Relaxed structures: Ta3MnSe8

In Ta3MnSe8, one Se atom in 16 (site 4 of 4) was replaced by P or Bi. All runs used one cell of 24 atoms, in which the atoms and the lattice relaxed.

Ta3MnSe8 (Imm2), spin-polarized, not the ground state, relaxed in r2SCAN+rVV10:
{"group": "Imm2", "cell": {"a": 3.464, "b": 25.381, "c": 5.949}, "sites": [["Mn", "2b", 0, 0.5, 0.0008], ["Se", "4d", 0, 0.0629, 0.6378], ["Se", "4d", 0, 0.1848, 0.3124], ["Se", "4d", 0, 0.3159, 0.3124], ["Se", "4d", 0, 0.4377, 0.6565], ["Ta", "2a", 0, 0, 0.9702], ["Ta", "4d", 0, 0.2499, 0.9784]]}

Ta3MnSe8 (Imm2), spin-polarized, not the ground state, relaxed in rVV10:
{"group": "Imm2", "cell": {"a": 3.496, "b": 25.46, "c": 5.991}, "sites": [["Mn", "2a", 0, 0, 0.9985], ["Se", "4d", 0, 0.0632, 0.6616], ["Se", "4d", 0, 0.1828, 0.3108], ["Se", "4d", 0, 0.3162, 0.3113], ["Se", "4d", 0, 0.4367, 0.6373], ["Ta", "2b", 0, 0.5, 0.9725], ["Ta", "4d", 0, 0.2502, 0.9768]]}

P substituting for Se (site 4 of 4) in Ta3MnSe8 (Imm2), 1 in 16, spin-polarized, not the ground state, relaxed in r2SCAN+rVV10:
24
Lattice="-3.4873 -0.0078 -5.9836 -3.4888 0.0086 5.9846 -1.7461 12.6099 -2.9784" pbc="T T T"
Ta -3.491 12.6 -5.88
Se -5.254 10.93 -5.086
Se -3.485 4.651 -4.083
Se -3.492 7.902 -4.079
Mn -4.996 12.572 -3.233
Mn -1.985 12.571 -3.234
Ta -5.267 6.278 -3.068
P -6.978 11.614 -2.195
Se -3.52 1.638 -2.093
Se -3.49 10.978 -2.111
Se -5.226 4.642 -1.071
Se -1.754 4.65 -1.08
Se -5.234 7.97 -1.097
Se -1.743 7.979 -1.095
Ta -6.979 6.303 -0.133
Ta -3.487 6.322 -0.093
Ta -3.49 12.602 -0.124
Se -5.233 1.296 0.851
Se -1.743 1.595 0.868
Se -5.215 10.938 0.897
Se -3.494 4.631 1.892
Se -3.486 7.963 1.912
Ta -5.201 6.299 2.916
Se -3.456 1.645 3.892

P substituting for Se (site 4 of 4) in Ta3MnSe8 (Imm2), 1 in 16, spin-polarized, not the ground state, relaxed in rVV10:
24
Lattice="-3.4929 0.0085 -6.0124 -3.4931 -0.0055 6.0126 -1.7528 12.6095 -3.0247" pbc="T T T"
Ta -3.499 12.594 -5.982
Se -5.252 10.913 -5.1
Se -3.493 4.639 -4.122
Se -3.5 7.912 -4.108
Mn -5.007 12.586 -3.236
Mn -1.991 12.583 -3.235
Ta -5.316 6.278 -3.087
P -6.992 11.584 -2.302
Se -3.5 10.953 -2.198
Se -3.506 1.653 -2.076
Se -5.225 4.608 -1.088
Se -1.771 4.617 -1.099
Se -5.236 8.019 -1.114
Se -1.756 8.026 -1.111
Ta -6.99 6.305 -0.179
Ta -3.498 12.572 -0.178
Ta -3.496 6.332 -0.093
Se -5.24 1.341 0.792
Se -1.743 1.617 0.842
Se -5.239 10.904 0.912
Se -3.504 4.564 1.873
Se -3.492 8.015 1.91
Ta -5.172 6.287 2.924
Se -3.476 1.644 3.941

Bi substituting for Se (site 4 of 4) in Ta3MnSe8 (Imm2), 1 in 16, spin-polarized, not the ground state, relaxed in r2SCAN+rVV10:
24
Lattice="-3.4975 -0.0742 -6.0367 -3.5007 0.0665 6.0385 -1.7345 12.6646 -2.8608" pbc="T T T"
Ta -3.496 12.559 -5.62
Se -5.351 11.036 -4.786
Se -3.485 8.045 -4.173
Se -3.47 4.6 -4.143
Ta -5.157 6.322 -3.228
Ta -5.258 0.114 -3.034
Se -3.501 1.717 -2.107
Se -3.485 11.133 -1.794
Bi -7.02 10.557 -1.685
Se -5.269 7.985 -1.19
Se -1.695 7.992 -1.183
Se -5.237 4.762 -1.129
Se -1.723 4.789 -1.132
Mn -3.145 0.135 -0.228
Mn -0.366 0.139 -0.238
Ta -3.489 6.394 -0.114
Ta -6.974 6.37 -0.024
Se -5.257 0.828 0.898
Se -1.758 1.78 0.99
Se -5.137 11.102 1.234
Se -3.485 4.761 1.898
Se -3.478 8.016 1.874
Ta -5.301 6.408 2.806
Se -3.522 1.79 3.92

Bi substituting for Se (site 4 of 4) in Ta3MnSe8 (Imm2), 1 in 16, spin-polarized, not the ground state, relaxed in rVV10:
24
Lattice="-3.5168 -0.0461 -6.0585 -3.5165 0.044 6.0583 -1.7542 12.6487 -2.924" pbc="T T T"
Se -5.305 11.016 -4.951
Se -3.498 4.538 -4.135
Se -3.51 8.046 -4.14
Ta -5.194 6.288 -3.182
Ta -1.769 0.033 -2.875
Se -3.537 1.73 -2.056
Bi -7.048 10.836 -2.046
Se -3.524 11.09 -2.002
Se -5.27 4.68 -1.093
Se -1.738 4.708 -1.102
Se -5.288 8.003 -1.144
Se -1.721 8.008 -1.14
Mn -3.221 0.067 -0.195
Mn -0.313 0.065 -0.195
Ta -3.512 6.36 -0.095
Ta -7.015 6.345 -0.01
Se -5.284 1.088 0.795
Se -1.768 1.711 0.894
Se -5.256 11.06 1.103
Se -3.508 4.671 1.93
Se -3.499 8.001 1.931
Ta -1.768 0.111 2.946
Ta -5.329 6.351 2.868
Se -3.516 1.777 3.999
